Relaxed structures: P6/mmm YSi2(11-20) on Fm-3m Co2FeAl(111)

1 cell of YSi2(11-20) on 2 of Co2FeAl(111), with [0001] along [10-1]; the film is strained by +0.4% and −1.9% in the plane and +1.4% along its normal. The learned potential PET-MAD placed the film on the substrate, for up to three pairs of terminations. DFT then relaxed up to 6 Å on each side of the interface, with the rest of the substrate held and the rest of the film rigid, and the same atoms of each slab alone.

The strained slab of P6/mmm YSi2(11-20) alone (12 Si and 6 Y atoms), relaxed in r2SCAN+rVV10:
18
Lattice="3.9907 0 0 0 6.9121 0 0 0 24" pbc="T T F"
Si 3.862 0.833 6.893
Si 3.861 3.22 6.893
Y 1.866 5.482 7.15
Y 1.866 2.024 8.971
Si 3.862 4.311 8.974
Si 3.862 6.651 8.972
Si 3.863 0.876 11.007
Si 3.86 3.161 11.002
Y 1.868 5.475 11.016
Y 1.866 2.015 12.991
Si 3.867 4.318 13.01
Si 3.861 6.624 13.014
Si 3.859 3.204 15.048
Si 3.859 0.831 15.052
Y 1.865 5.473 15.073
Y 1.863 2.022 16.872
Si 3.859 4.271 17.147
Si 3.863 6.681 17.151

The interface (8 Al, 16 Co, 8 Fe, 12 Si and 6 Y atoms), relaxed in r2SCAN+rVV10:
50
Lattice="3.9907 0 0 0 6.9121 0 0 0 38.4" pbc="T T F"
Co 0 0 7.165
Co 1.995 3.456 7.165
Al 1.995 1.152 7.98
Al 0 4.608 7.98
Co 0 2.304 8.794
Co 1.995 5.76 8.794
Fe 0 0 9.609
Fe 1.995 3.456 9.609
Co 1.995 1.152 10.424
Co 0 4.608 10.424
Al 0 2.304 11.238
Al 1.995 5.76 11.238
Co 0 0 12.053
Co 1.995 3.456 12.053
Fe 1.995 1.152 12.867
Fe 0 4.608 12.867
Co 0 2.304 13.682
Co 1.995 5.76 13.682
Al 1.995 3.466 14.463
Al 0 6.91 14.517
Co 1.995 1.163 15.307
Co 0 4.614 15.339
Fe 0 2.301 16.112
Fe 1.995 5.775 16.126
Co 1.995 3.469 16.89
Co 0 6.908 17.035
Al 1.995 1.161 17.703
Al 0 4.632 17.823
Co 1.995 5.819 18.628
Co 0 2.263 18.684
Fe 1.995 3.546 19.141
Fe 3.99 0.065 19.649
Si 1.995 1.486 20.324
Si 1.995 6.009 20.875
Y 3.99 3.782 21.185
Si 1.995 2.424 22.784
Y 3.99 0.274 22.981
Si 1.995 4.849 22.965
Si 1.994 1.544 24.948
Si 1.995 6.128 24.925
Y 0 3.798 25.007
Y 3.989 0.415 26.963
Si 1.999 2.718 26.982
Si 1.994 5.024 26.985
Si 1.991 1.604 29.019
Y 3.988 3.873 29.044
Si 1.991 6.143 29.023
Y 3.986 0.422 30.843
Si 1.991 2.671 31.119
Si 1.995 5.081 31.122
